Relaxed point defects in Sn2GeO6 (P321)

Each is one defect in a periodic cell, named by the atoms that it adds and removes. Nearby atoms may have rearranged, and its site needn't be the most stable one. Unless it was free, the lattice is the bulk crystal's, which may come from another functional.

O in place of one Sn atom (Ge9O55Sn17, charge +2, atomic moments summing to 1.6 μB), loosely relaxed in r2SCAN+rVV10:
81
Lattice="8.596 0 -4.6003 -4.298 7.4444 -4.6003 4.298 7.4444 4.6003" pbc="T T T"
Sn 1.714 7.455 -6.878
Sn 5.587 9.684 -6.941
Sn 5.522 5.26 -6.847
O 4.266 10.855 -5.897
O 5.533 3.437 -5.82
O 1.357 5.715 -5.798
O 7.213 5.793 -5.824
O 0.19 8.39 -5.765
O 7.153 10.522 -5.814
O 5.725 8.123 -5.666
O 2.987 8.335 -5.583
O 4.089 5.914 -5.48
Sn 2.769 10.231 -4.669
Sn 7.006 2.706 -4.607
Sn 2.683 4.67 -4.606
Sn -1.196 7.441 -4.599
Ge 4.345 7.549 -4.596
Sn 7.444 7.457 -4.615
Sn 7.018 12.171 -4.612
O 8.432 1.572 -3.569
O 5.72 6.827 -3.558
O 4.174 9.091 -3.591
O 7.287 13.991 -3.558
O -2.912 6.795 -3.545
O 1.321 9.222 -3.511
O 1.222 4.081 -3.355
O 7.153 4.345 -3.407
O 8.799 6.527 -3.422
O -1.346 9.115 -3.381
O 2.857 11.798 -3.388
O 5.657 1.747 -3.33
O 4.193 4.088 -3.331
O 0.138 6.612 -3.285
O 7.271 9.099 -3.347
O 5.572 11.485 -3.349
O 8.53 11.519 -3.316
O 3.066 6.665 -3.241
Ge 8.607 4.977 -2.356
Sn 1.239 2.23 -2.318
Ge 4.271 2.49 -2.273
Ge -0.051 5.029 -2.31
Sn 5.606 5.215 -2.342
O 2.313 7.359 -2.276
Sn 10.328 7.442 -2.333
Sn 5.601 9.674 -2.3
Ge -0.017 9.846 -2.279
Ge 8.601 9.927 -2.291
Ge 4.291 12.406 -2.318
Sn 1.291 12.625 -2.284
O 3.049 8.119 -1.413
O -0.109 3.392 -1.316
O 10.001 5.702 -1.297
O 7.278 5.804 -1.289
O 0.16 8.259 -1.334
O 1.307 10.753 -1.285
O 4.217 10.8 -1.265
O 2.821 3.099 -1.239
O 5.554 3.437 -1.248
O 8.8 8.365 -1.243
O 7.145 10.518 -1.21
O 2.955 13.211 -1.239
O 1.281 5.65 -1.091
O 11.607 8.347 -1.068
O 1.396 0.669 -1.044
O 4.212 5.799 -1.007
O 5.73 8.083 -1.049
O -0.126 13.301 -1.024
Sn 2.793 4.664 0.034
Ge 4.383 7.342 0.001
Sn 7.466 7.446 -0.012
Ge 12.871 7.445 0.002
Sn 2.714 10.259 0.05
O 4.124 8.99 0.872
O 3.009 6.563 0.968
O 5.762 6.766 1.062
O 1.261 4.023 1.187
O 1.389 9.188 1.21
O 2.803 11.861 1.228
O 4.248 4.028 1.304
O 8.776 6.538 1.252
O 7.232 9.094 1.267

O in place of one Sn atom (Ge9O55Sn17, charge -2), loosely relaxed in r2SCAN+rVV10:
81
Lattice="8.596 0 -4.6003 -4.298 7.4444 -4.6003 4.298 7.4444 4.6003" pbc="T T T"
Ge 4.301 7.433 -9.187
Sn 5.637 5.179 -6.904
Sn 1.725 7.45 -6.919
Sn 5.617 9.688 -6.892
O 1.424 5.699 -5.909
O 7.291 5.834 -5.908
O 4.21 10.822 -5.881
O 5.552 3.419 -5.789
O 0.194 8.354 -5.834
O 7.151 10.537 -5.795
O 5.7 8.094 -5.662
O 4.184 5.848 -5.609
O 2.987 8.321 -5.633
Sn 7.036 2.698 -4.592
Sn 2.716 4.674 -4.634
Sn -1.166 7.476 -4.621
Ge 4.283 7.451 -4.625
Sn 7.469 7.489 -4.647
Sn 2.71 10.166 -4.586
Sn 7.044 12.163 -4.613
O 2.875 6.469 -3.551
O -2.851 6.742 -3.579
O 5.682 6.781 -3.579
O 4.188 9.023 -3.632
O 8.473 1.549 -3.545
O 0.332 6.414 -3.541
O 7.32 13.975 -3.55
O 1.295 3.992 -3.366
O 7.14 4.353 -3.41
O 8.741 6.538 -3.355
O 1.573 7.26 -3.39
O 1.357 9.396 -3.406
O 5.568 11.464 -3.398
O 2.871 11.835 -3.403
O 5.695 1.756 -3.327
O 4.222 4.068 -3.333
O -1.325 9.041 -3.314
O 7.239 9.082 -3.301
O 8.53 11.501 -3.296
Sn 1.307 2.222 -2.292
Ge 4.3 2.495 -2.264
Ge 8.592 4.955 -2.335
Sn 5.583 5.228 -2.305
Sn 10.306 7.441 -2.313
Sn 5.537 9.656 -2.299
Ge 8.583 9.909 -2.266
Ge 4.305 12.427 -2.346
Sn 1.265 12.649 -2.333
Ge 0.116 4.969 -2.209
Ge 0.087 9.841 -2.23
O 5.573 3.44 -1.259
O 9.99 5.69 -1.274
O 7.261 5.788 -1.271
O 4.28 10.897 -1.267
O 2.969 13.29 -1.3
O 2.87 3.063 -1.189
O -0.071 3.337 -1.249
O 1.383 5.636 -1.17
O 0.182 8.392 -1.169
O 8.78 8.356 -1.193
O 7.134 10.512 -1.213
O 1.266 10.928 -1.17
O 3.097 8.45 -1.064
O 1.417 0.674 -1.013
O 4.209 5.866 -1.007
O 5.75 8.117 -1.031
O 11.571 8.311 -0.99
O -0.123 13.326 -1.02
Ge 4.234 7.489 -0.055
Sn 2.719 4.762 -0.013
Sn 7.408 7.431 0.001
Sn 2.75 10.129 -0.023
O 3.005 6.57 1.043
O 5.702 6.794 1.028
O 4.181 9.01 1.099
O 1.248 4.003 1.232
O 8.802 6.539 1.188
O 2.932 11.8 1.229
O 4.155 4.088 1.324
O 7.283 9.08 1.275
O 1.398 9.212 1.315

O in place of one Sn atom (Ge9O55Sn17, charge -4), loosely relaxed in r2SCAN+rVV10:
81
Lattice="8.596 0 -4.6003 -4.298 7.4444 -4.6003 4.298 7.4444 4.6003" pbc="T T T"
O 5.189 7.155 -7.759
Sn 5.776 5.425 -7.066
Sn 5.604 9.565 -7.004
Sn 1.644 7.46 -6.89
O 5.578 3.51 -5.877
O 1.463 5.638 -5.932
O 4.268 10.781 -5.909
O 0.289 8.435 -5.84
O 7.139 10.605 -5.775
O 7.341 5.647 -5.711
O 3.075 8.32 -5.688
O 4.278 5.831 -5.59
O 5.781 8.193 -5.514
Sn 6.979 2.783 -4.658
Ge 8.555 0.089 -4.63
Sn 2.776 4.718 -4.624
Ge 4.319 7.414 -4.626
Sn 7.454 7.419 -4.621
Sn 2.738 10.113 -4.63
Sn 7.032 12.215 -4.584
O 8.398 1.745 -3.68
O 7.083 14.083 -3.71
O 2.969 6.552 -3.603
O 4.162 8.968 -3.561
O 5.737 6.791 -3.531
O 5.694 1.793 -3.408
O 1.331 3.95 -3.393
O 7.149 4.355 -3.363
O 0.178 6.349 -3.385
O 8.781 6.534 -3.389
O -1.238 6.818 -3.363
O 7.323 9.107 -3.353
O -1.317 9.402 -3.406
O 5.556 11.442 -3.414
O 2.868 11.724 -3.435
O 4.27 4.057 -3.334
O 1.415 9.215 -3.307
O 8.585 11.603 -3.325
Sn 5.63 9.653 -2.361
Sn 1.337 2.127 -2.262
Ge 4.334 2.45 -2.252
Ge 0.085 4.853 -2.281
Ge 8.618 4.926 -2.328
Sn 5.605 5.212 -2.293
Sn 1.652 7.441 -2.34
Sn 10.291 7.454 -2.316
Ge -0.036 9.991 -2.295
Ge 8.649 10.013 -2.308
Ge 4.281 12.373 -2.323
Sn 1.361 12.737 -2.223
O 2.875 3.142 -1.268
O 0.014 3.336 -1.251
O 1.462 5.675 -1.257
O 9.979 5.705 -1.294
O 7.293 5.811 -1.283
O 0.154 8.359 -1.251
O 7.176 10.548 -1.253
O 4.29 10.748 -1.3
O 5.587 3.465 -1.207
O 8.77 8.396 -1.245
O 1.257 10.851 -1.201
O 3.02 13.071 -1.248
O 1.307 0.547 -1.138
O 5.729 8.107 -1.068
O 11.541 8.395 -1.099
O 4.173 5.876 -1.046
O 2.971 8.297 -1.048
O -0.107 13.314 -0.96
Sn 2.782 4.681 0.036
Ge 4.296 7.437 -0.017
Sn 7.442 7.457 -0.012
Sn 2.763 10.146 -0.048
O 3.006 6.559 1.033
O 5.736 6.751 0.966
O 4.198 9.009 0.981
O 1.261 4.056 1.202
O 8.73 6.499 1.198
O 7.282 9.096 1.224
O 1.392 9.198 1.229
O 4.319 4.176 1.308
O 2.913 11.636 1.281

O in place of one Sn atom (Ge9O55Sn17, charge +3, atomic moments summing to 2.4 μB), loosely relaxed in r2SCAN+rVV10:
81
Lattice="8.596 0 -4.6003 -4.298 7.4444 -4.6003 4.298 7.4444 4.6003" pbc="T T T"
Sn 5.518 5.264 -6.861
Sn 1.714 7.453 -6.874
Sn 5.582 9.67 -6.915
O 7.256 5.89 -5.92
O 4.258 10.849 -5.895
O 5.549 3.44 -5.837
O 1.336 5.725 -5.753
O 0.179 8.386 -5.774
O 7.147 10.55 -5.819
O 5.724 8.117 -5.642
O 2.978 8.337 -5.577
O 4.095 5.914 -5.48
Sn -1.223 7.438 -4.65
Sn 2.76 10.232 -4.653
Sn 6.998 2.693 -4.597
Sn 2.701 4.655 -4.613
Ge 4.331 7.55 -4.588
Sn 7.005 12.184 -4.604
Sn 7.404 7.443 -4.548
O 8.443 1.566 -3.566
O -2.905 6.792 -3.557
O 4.174 9.099 -3.588
O 5.701 6.808 -3.547
O 1.309 9.248 -3.481
O 7.294 13.985 -3.538
O 7.158 4.363 -3.437
O 0.188 6.513 -3.418
O 8.813 6.507 -3.442
O 2.846 11.804 -3.382
O 5.657 1.746 -3.323
O 1.249 4.067 -3.343
O 4.19 4.089 -3.321
O -1.289 8.984 -3.252
O 7.261 9.106 -3.342
O 5.572 11.495 -3.332
O 8.529 11.52 -3.322
O 3.064 6.687 -3.239
Ge 8.613 4.962 -2.357
Sn 1.248 2.206 -2.331
Ge 4.268 2.489 -2.27
Ge -0.036 4.963 -2.298
Sn 5.613 5.199 -2.328
O 2.323 7.372 -2.295
Sn 10.337 7.442 -2.334
Sn 5.596 9.679 -2.291
Ge -0.008 9.942 -2.264
Ge 8.602 9.932 -2.299
Ge 4.282 12.407 -2.32
Sn 1.286 12.663 -2.289
O 3.045 8.118 -1.453
O -0.113 3.361 -1.317
O 9.998 5.704 -1.303
O 7.286 5.807 -1.3
O 0.144 8.334 -1.26
O 8.807 8.368 -1.26
O 1.303 10.793 -1.262
O 4.213 10.803 -1.26
O 2.818 3.067 -1.205
O 5.551 3.431 -1.242
O 7.15 10.514 -1.212
O 2.948 13.208 -1.242
O 1.272 5.66 -1.105
O 5.735 8.084 -1.055
O 11.601 8.344 -1.058
O 1.385 0.667 -1.049
O 4.205 5.804 -1.016
O -0.138 13.308 -1.027
Sn 2.766 4.685 0.014
Ge 4.391 7.345 -0.007
Sn 7.479 7.447 -0.02
Ge 12.861 7.439 0.007
Sn 2.724 10.267 0.053
O 4.12 8.989 0.867
O 3.006 6.575 0.953
O 5.768 6.78 1.054
O 1.271 3.993 1.193
O 1.367 9.167 1.157
O 2.813 11.847 1.242
O 4.237 4.054 1.291
O 8.782 6.537 1.255
O 7.24 9.095 1.26

O in place of one Sn atom (Ge9O55Sn17, charge +1, atomic moments summing to 0.9 μB), loosely relaxed in r2SCAN+rVV10:
81
Lattice="8.596 0 -4.6003 -4.298 7.4444 -4.6003 4.298 7.4444 4.6003" pbc="T T T"
Sn 1.713 7.451 -6.89
Sn 5.595 9.688 -6.91
Sn 5.541 5.255 -6.844
O 4.237 10.839 -5.883
O 5.54 3.436 -5.81
O 1.36 5.715 -5.809
O 7.228 5.797 -5.822
O 0.156 8.357 -5.843
O 7.166 10.522 -5.813
O 5.722 8.104 -5.662
O 2.98 8.318 -5.581
O 4.1 5.907 -5.482
Sn 7.017 2.703 -4.603
Sn 2.682 4.685 -4.603
Sn 7.442 7.448 -4.599
Sn -1.187 7.464 -4.609
Ge 4.338 7.54 -4.585
Sn 2.728 10.19 -4.623
Sn 7.032 12.164 -4.613
O 8.446 1.569 -3.562
O -2.903 6.786 -3.552
O 5.721 6.813 -3.551
O 4.206 9.093 -3.606
O 7.296 13.99 -3.558
O 1.344 9.245 -3.456
O 1.213 4.059 -3.382
O 7.15 4.345 -3.406
O 8.783 6.527 -3.387
O -1.352 9.101 -3.364
O 2.852 11.808 -3.39
O 5.664 1.745 -3.344
O 4.189 4.082 -3.332
O 0.137 6.602 -3.31
O 7.276 9.1 -3.337
O 5.578 11.489 -3.349
O 8.533 11.521 -3.302
O 3.064 6.69 -3.25
Sn 1.236 2.221 -2.342
Ge 4.266 2.476 -2.285
Ge -0.005 5.04 -2.285
Ge 8.598 4.965 -2.335
Sn 5.598 5.201 -2.334
O 2.307 7.431 -2.302
Sn 10.324 7.435 -2.327
Sn 5.6 9.681 -2.298
Ge 0.026 9.835 -2.304
Ge 8.605 9.928 -2.28
Ge 4.287 12.414 -2.328
Sn 1.285 12.634 -2.289
O 3.059 8.148 -1.411
O -0.095 3.38 -1.306
O 5.548 3.416 -1.257
O 9.999 5.693 -1.287
O 7.264 5.795 -1.277
O 0.159 8.279 -1.292
O 4.214 10.811 -1.273
O 2.819 3.077 -1.241
O 8.798 8.364 -1.232
O 7.145 10.524 -1.209
O 1.266 10.812 -1.233
O 2.957 13.228 -1.249
O 1.392 0.673 -1.051
O 1.335 5.64 -1.148
O 5.725 8.082 -1.056
O 11.606 8.341 -1.061
O 4.218 5.796 -1.003
O -0.133 13.313 -1.032
Sn 2.762 4.677 0.008
Ge 4.359 7.346 -0.018
Sn 7.45 7.441 -0.012
Ge 12.88 7.444 0.004
Sn 2.708 10.266 0.04
O 4.11 8.991 0.865
O 3.001 6.566 0.967
O 5.741 6.778 1.059
O 1.257 4.018 1.207
O 8.783 6.529 1.224
O 7.223 9.105 1.233
O 1.393 9.192 1.227
O 2.823 11.859 1.245
O 4.244 4.036 1.284

O in place of one Sn atom (Ge9O55Sn17, charge -1, atomic moments summing to 0.9 μB), loosely relaxed in r2SCAN+rVV10:
81
Lattice="8.596 0 -4.6003 -4.298 7.4444 -4.6003 4.298 7.4444 4.6003" pbc="T T T"
Ge 4.301 7.432 -9.189
Sn 5.616 5.195 -6.896
Sn 1.722 7.449 -6.93
Sn 5.614 9.699 -6.908
O 1.413 5.706 -5.896
O 7.282 5.839 -5.913
O 0.187 8.351 -5.855
O 4.223 10.832 -5.892
O 5.55 3.43 -5.793
O 7.157 10.545 -5.808
O 5.713 8.111 -5.672
O 4.158 5.87 -5.566
O 2.979 8.334 -5.636
Sn 7.028 2.694 -4.594
Sn 2.698 4.669 -4.635
Sn -1.166 7.5 -4.63
Ge 4.304 7.498 -4.644
Sn 7.474 7.49 -4.644
Sn 2.727 10.184 -4.617
Sn 7.038 12.165 -4.611
O 2.796 6.542 -3.577
O -2.845 6.753 -3.575
O 5.675 6.805 -3.581
O 4.172 9.04 -3.626
O 8.47 1.551 -3.55
O 0.415 6.501 -3.467
O 1.288 9.32 -3.502
O 7.33 13.97 -3.543
O 1.285 4.003 -3.359
O 7.142 4.357 -3.419
O 8.748 6.542 -3.363
O 5.568 11.462 -3.395
O 2.865 11.809 -3.389
O 5.688 1.758 -3.334
O 4.207 4.083 -3.334
O -1.328 9.053 -3.321
O 7.245 9.091 -3.317
O 8.536 11.507 -3.303
O 1.619 7.159 -2.966
Sn 1.304 2.213 -2.299
Ge 4.296 2.498 -2.279
Ge 8.595 4.964 -2.346
Sn 5.586 5.236 -2.32
Sn 10.316 7.441 -2.322
Sn 5.547 9.656 -2.299
Ge 8.59 9.911 -2.271
Ge 4.309 12.421 -2.342
Sn 1.276 12.658 -2.319
Ge 0.078 4.933 -2.207
Ge 0.07 9.835 -2.219
O -0.075 3.323 -1.251
O 5.569 3.443 -1.262
O 9.993 5.692 -1.28
O 7.261 5.786 -1.277
O 4.29 10.893 -1.258
O 2.982 13.285 -1.279
O 2.867 3.057 -1.194
O 1.351 5.611 -1.151
O 0.19 8.367 -1.196
O 8.784 8.357 -1.204
O 7.139 10.516 -1.22
O 1.29 10.893 -1.21
O 3.087 8.441 -1.07
O 1.416 0.667 -1.022
O 4.183 5.869 -1.043
O 5.748 8.111 -1.038
O 11.573 8.306 -0.992
O -0.118 13.315 -1.016
Ge 4.236 7.479 -0.065
Sn 2.738 4.745 -0.015
Sn 7.413 7.432 -0.008
Sn 2.76 10.125 -0.019
O 3.019 6.547 1.041
O 5.704 6.776 1.012
O 4.18 9 1.091
O 1.26 4.012 1.221
O 8.797 6.528 1.186
O 2.932 11.818 1.224
O 4.214 4.042 1.295
O 7.277 9.088 1.26
O 1.403 9.213 1.305

O in place of one Sn atom (Ge9O55Sn17, charge -3, atomic moments summing to 0.9 μB), loosely relaxed in r2SCAN+rVV10:
81
Lattice="8.596 0 -4.6003 -4.298 7.4444 -4.6003 4.298 7.4444 4.6003" pbc="T T T"
O 5.453 6.944 -7.906
Sn 5.595 5.27 -6.961
Sn 5.612 9.641 -6.95
Sn 1.65 7.462 -6.885
O 1.428 5.649 -5.907
O 7.293 5.812 -5.9
O 0.294 8.453 -5.853
O 4.237 10.816 -5.916
O 5.57 3.462 -5.843
O 7.137 10.596 -5.76
O 3.055 8.323 -5.662
O 4.201 5.838 -5.575
O 5.746 8.18 -5.545
Sn 7.01 2.719 -4.617
Sn 2.725 4.72 -4.593
Ge 4.308 7.432 -4.61
Sn 7.439 7.448 -4.617
Sn 2.72 10.125 -4.633
Sn 7.004 12.217 -4.582
O -0.779 6.957 -4
O 8.445 1.653 -3.614
O 3.008 6.551 -3.56
O 5.735 6.782 -3.558
O 7.173 14.044 -3.621
O 4.153 8.984 -3.549
O 5.694 1.785 -3.404
O 1.281 3.964 -3.365
O 7.147 4.379 -3.42
O 0.334 6.394 -3.419
O 8.784 6.545 -3.403
O 5.539 11.444 -3.402
O 2.85 11.731 -3.436
O 4.24 4.06 -3.326
O 7.29 9.085 -3.329
O 1.416 9.208 -3.303
O -1.324 9.252 -3.318
O 8.52 11.517 -3.319
Ge 4.32 2.459 -2.255
Ge 0.026 4.882 -2.282
Ge 8.597 4.956 -2.347
Sn 5.589 5.22 -2.305
Sn 1.752 7.483 -2.288
Sn 10.31 7.455 -2.297
Sn 5.605 9.664 -2.33
Ge -0.033 9.96 -2.288
Ge 8.611 9.954 -2.275
Ge 4.267 12.384 -2.33
Sn 1.325 2.144 -2.23
Sn 1.33 12.701 -2.233
O 1.419 5.703 -1.278
O 9.966 5.708 -1.291
O 7.274 5.825 -1.299
O 4.273 10.777 -1.278
O 2.992 13.093 -1.278
O 2.862 3.143 -1.235
O -0.042 3.365 -1.244
O 5.583 3.478 -1.225
O 0.183 8.34 -1.239
O 8.768 8.374 -1.227
O 7.155 10.543 -1.223
O 1.251 10.841 -1.195
O 1.324 0.553 -1.128
O 4.16 5.9 -1.046
O 5.727 8.114 -1.047
O 3.013 8.345 -1.012
O 11.561 8.351 -1.041
O -0.141 13.297 -0.985
Ge 0.03 0.027 0.01
Sn 2.768 4.718 0.018
Ge 4.31 7.455 0.013
Sn 7.431 7.452 0.009
Sn 2.756 10.179 -0.012
O 3 6.566 1.027
O 5.728 6.742 0.984
O 4.185 9.028 1.02
O 1.263 4.062 1.197
O 8.756 6.496 1.182
O 7.263 9.105 1.237
O 2.867 11.758 1.245
O 4.282 4.133 1.297
O 1.398 9.204 1.262

Ge in place of one O atom (Ge10O53Sn18, charge +2), loosely relaxed in r2SCAN+rVV10:
81
Lattice="8.596 0 -4.6003 -4.298 7.4444 -4.6003 4.298 7.4444 4.6003" pbc="T T T"
Sn 5.594 5.168 -6.916
Sn 5.546 9.644 -6.929
Sn 1.719 7.348 -6.799
O 5.464 3.398 -5.896
O 7.085 10.583 -5.88
O 4.218 10.812 -5.856
O 1.38 5.631 -5.816
O 0.196 8.368 -5.738
O 7.362 5.653 -5.64
O 4.204 5.869 -5.641
O 5.728 8.093 -5.634
O 3.006 8.318 -5.597
Sn 6.668 2.381 -4.617
Sn 2.819 4.701 -4.617
Ge 4.312 7.425 -4.588
Sn -1.189 7.456 -4.6
Sn 7.433 7.575 -4.596
Sn 7.01 12.162 -4.583
Ge 8.596 14.837 -4.556
Sn 2.737 10.123 -4.547
Ge 8.011 4.408 -4.297
O 5.775 6.724 -3.586
O 7.272 13.962 -3.55
O 8.415 1.464 -3.516
O 1.339 3.981 -3.462
O 3.041 6.511 -3.55
O -2.843 6.746 -3.524
O 4.176 8.972 -3.54
O 0.169 6.57 -3.362
O 8.768 6.609 -3.426
O 5.519 11.456 -3.384
O 8.521 11.5 -3.368
O 2.825 11.783 -3.383
O 5.525 1.551 -3.273
O 4.369 4.025 -3.344
O -1.356 9.099 -3.336
O 7.198 9.137 -3.338
O 1.383 9.192 -3.323
Ge 0.121 4.962 -2.51
Sn 10.296 7.451 -2.37
Sn 1.298 2.217 -2.283
Sn 1.757 7.467 -2.295
Sn 5.543 9.698 -2.253
Ge -0.026 9.94 -2.289
Ge 8.537 9.926 -2.329
Ge 4.264 12.399 -2.315
Sn 1.273 12.667 -2.293
Ge 4.307 2.472 -2.198
Sn 5.551 5.281 -2.226
Ge 8.484 5.061 -2.036
O 5.678 3.421 -1.298
O 0.044 3.51 -1.335
O 1.426 5.704 -1.313
O 9.981 5.713 -1.275
O 4.182 10.837 -1.261
O 2.946 13.251 -1.253
O 2.883 3.132 -1.217
O 0.179 8.38 -1.241
O 8.788 8.373 -1.217
O 7.136 10.526 -1.215
O 1.22 10.878 -1.217
O 7.166 5.88 -1.103
O 11.599 8.253 -1.071
O 1.399 0.692 -0.98
O 4.167 5.923 -1
O 5.719 8.144 -0.989
O 3.008 8.352 -1.002
O -0.141 13.304 -1.008
Sn 2.78 4.755 -0.021
Sn 2.689 10.167 -0.008
Ge 4.304 7.491 0.051
Sn 7.438 7.537 0.096
O 1.181 3.993 1.021
O 3.01 6.536 1.037
O 5.704 6.838 1.103
O 4.13 9.054 1.076
O 4.245 4.057 1.241
O 1.354 9.202 1.234
O 2.877 11.81 1.218
O 8.767 6.511 1.253
O 7.264 9.14 1.315

Ge in place of one O atom (Ge10O53Sn18, charge +4), loosely relaxed in r2SCAN+rVV10:
81
Lattice="8.596 0 -4.6003 -4.298 7.4444 -4.6003 4.298 7.4444 4.6003" pbc="T T T"
Sn 5.628 9.623 -6.97
Sn 5.63 5.222 -6.851
Sn 1.749 7.418 -6.949
O 1.422 5.714 -5.863
O 0.195 8.29 -5.877
O 5.53 3.427 -5.776
O 7.292 5.807 -5.82
O 7.119 10.547 -5.832
O 3.027 8.313 -5.672
O 4.163 5.866 -5.626
O 5.683 8.159 -5.622
Ge 4.216 12.141 -4.783
Sn 7.397 7.534 -4.657
Sn 6.996 2.664 -4.64
Sn 2.765 4.704 -4.556
Ge -4.264 7.445 -4.577
Ge 4.295 7.409 -4.584
Sn -1.144 7.455 -4.563
Sn 2.571 9.959 -4.566
Sn 7.238 12.124 -4.588
O 5.763 6.768 -3.571
O 4.157 9.011 -3.589
O 7.293 13.957 -3.611
O 8.425 1.577 -3.526
O 3.015 6.537 -3.547
O 8.841 6.652 -3.508
O -2.87 6.796 -3.524
O 5.534 11.524 -3.487
O 5.663 1.697 -3.362
O 1.267 4.006 -3.377
O 0.194 6.514 -3.359
O 2.907 11.731 -3.394
O 4.276 4.035 -3.316
O 7.166 4.253 -3.329
O -1.298 9.095 -3.331
O 1.334 9.094 -3.304
O 7.258 9.13 -3.342
O 8.621 11.484 -3.31
Ge 8.651 5.073 -2.77
Sn 1.271 2.237 -2.267
Ge 4.307 2.458 -2.276
Ge 0.006 4.947 -2.32
Sn 5.583 5.215 -2.307
Sn 10.368 7.472 -2.303
Sn 5.572 9.648 -2.319
Ge 0.022 9.921 -2.25
Ge 8.597 9.925 -2.253
Sn 1.279 12.683 -2.32
Sn 1.724 7.382 -2.234
Ge 4.29 12.406 -2.059
O 9.915 5.576 -1.303
O 7.362 5.815 -1.293
O 7.116 10.567 -1.256
O 2.884 3.053 -1.197
O -0.082 3.383 -1.249
O 5.582 3.409 -1.223
O 1.413 5.638 -1.237
O 8.793 8.339 -1.228
O 0.206 8.394 -1.189
O 4.253 10.795 -1.242
O 1.287 10.889 -1.237
O 2.932 13.261 -1.239
O 5.7 8.104 -1.053
O 1.441 0.676 -0.999
O 4.205 5.883 -1.027
O 3.001 8.339 -1.009
O 11.621 8.309 -1.007
O -0.114 13.34 -1.05
Sn 2.828 4.7 -0.047
Ge 4.287 7.448 0.019
Sn 7.383 7.605 0.001
Sn 2.71 10.142 0.045
O 8.696 6.314 1.04
O 5.752 6.762 0.999
O 3.02 6.494 1.058
O 4.159 8.99 1.062
O 1.289 3.96 1.157
O 2.858 11.791 1.225
O 4.287 4.026 1.261
O 7.247 9.135 1.276
O 1.395 9.197 1.304

Ge in place of one O atom (Ge10O53Sn18, charge +6), loosely relaxed in r2SCAN+rVV10:
81
Lattice="8.596 0 -4.6003 -4.298 7.4444 -4.6003 4.298 7.4444 4.6003" pbc="T T T"
Sn 5.673 9.475 -7.099
Sn 1.797 7.446 -6.962
Sn 5.623 5.229 -6.854
O 1.459 5.728 -5.862
O 0.233 8.297 -5.863
O 7.092 10.5 -5.886
O 5.499 3.428 -5.782
O 7.283 5.788 -5.809
O 3.053 8.368 -5.697
O 4.145 5.877 -5.639
O 5.679 8.148 -5.633
Sn 6.962 2.643 -4.663
Sn 7.382 7.527 -4.663
Sn -1.13 7.425 -4.593
Ge 4.287 7.414 -4.594
Sn 7.265 12.055 -4.631
Sn 2.786 4.691 -4.535
Sn 2.455 9.903 -4.518
O 4.149 9.062 -3.654
O 7.248 13.919 -3.67
O 8.382 1.531 -3.555
O 3.009 6.551 -3.557
O 5.762 6.778 -3.562
O 5.479 11.59 -3.57
O 2.969 11.714 -3.581
O 8.849 6.651 -3.515
O -2.88 6.817 -3.525
O 5.641 1.698 -3.383
O 1.253 3.996 -3.387
O 0.185 6.484 -3.364
O -1.229 9.067 -3.39
O 7.243 9.158 -3.377
O 4.292 4.037 -3.304
O 7.179 4.205 -3.296
O 8.618 11.485 -3.317
O 1.316 9.03 -3.243
Ge 8.675 5.043 -2.875
Sn 10.369 7.497 -2.363
Sn 5.558 9.631 -2.361
Sn 1.269 12.68 -2.374
Sn 1.247 2.237 -2.25
Ge 4.313 2.458 -2.268
Ge -0.014 4.926 -2.328
Sn 5.59 5.218 -2.305
Ge 8.58 9.936 -2.267
Sn 1.711 7.325 -2.202
Ge 0.025 9.898 -2.226
Ge 4.331 12.384 -1.931
O 9.827 5.398 -1.311
O 7.405 5.746 -1.286
O 8.778 8.32 -1.266
O 7.086 10.552 -1.266
O 4.24 10.751 -1.268
O 1.313 10.891 -1.275
O 2.915 13.221 -1.271
O 2.887 3.03 -1.192
O -0.113 3.366 -1.248
O 5.618 3.405 -1.233
O 1.397 5.591 -1.217
O 0.2 8.374 -1.171
O 5.664 8.089 -1.098
O -0.121 13.301 -1.083
O 1.436 0.647 -1.017
O 4.203 5.866 -1.027
O 2.986 8.317 -1.004
O 11.594 8.279 -1.031
Sn 2.841 4.664 -0.055
Ge 8.56 5.13 0.002
Ge 4.268 7.43 0.013
Sn 7.327 7.758 -0.019
Sn 2.698 10.127 0.048
Ge 0.012 14.846 -0.018
O 5.769 6.768 0.967
O 1.296 3.885 1.14
O 3.018 6.448 1.072
O 8.652 6.524 1.123
O 4.147 8.968 1.061
O 4.328 3.978 1.224
O 2.842 11.786 1.209
O 1.365 9.207 1.279
O 7.226 9.2 1.29
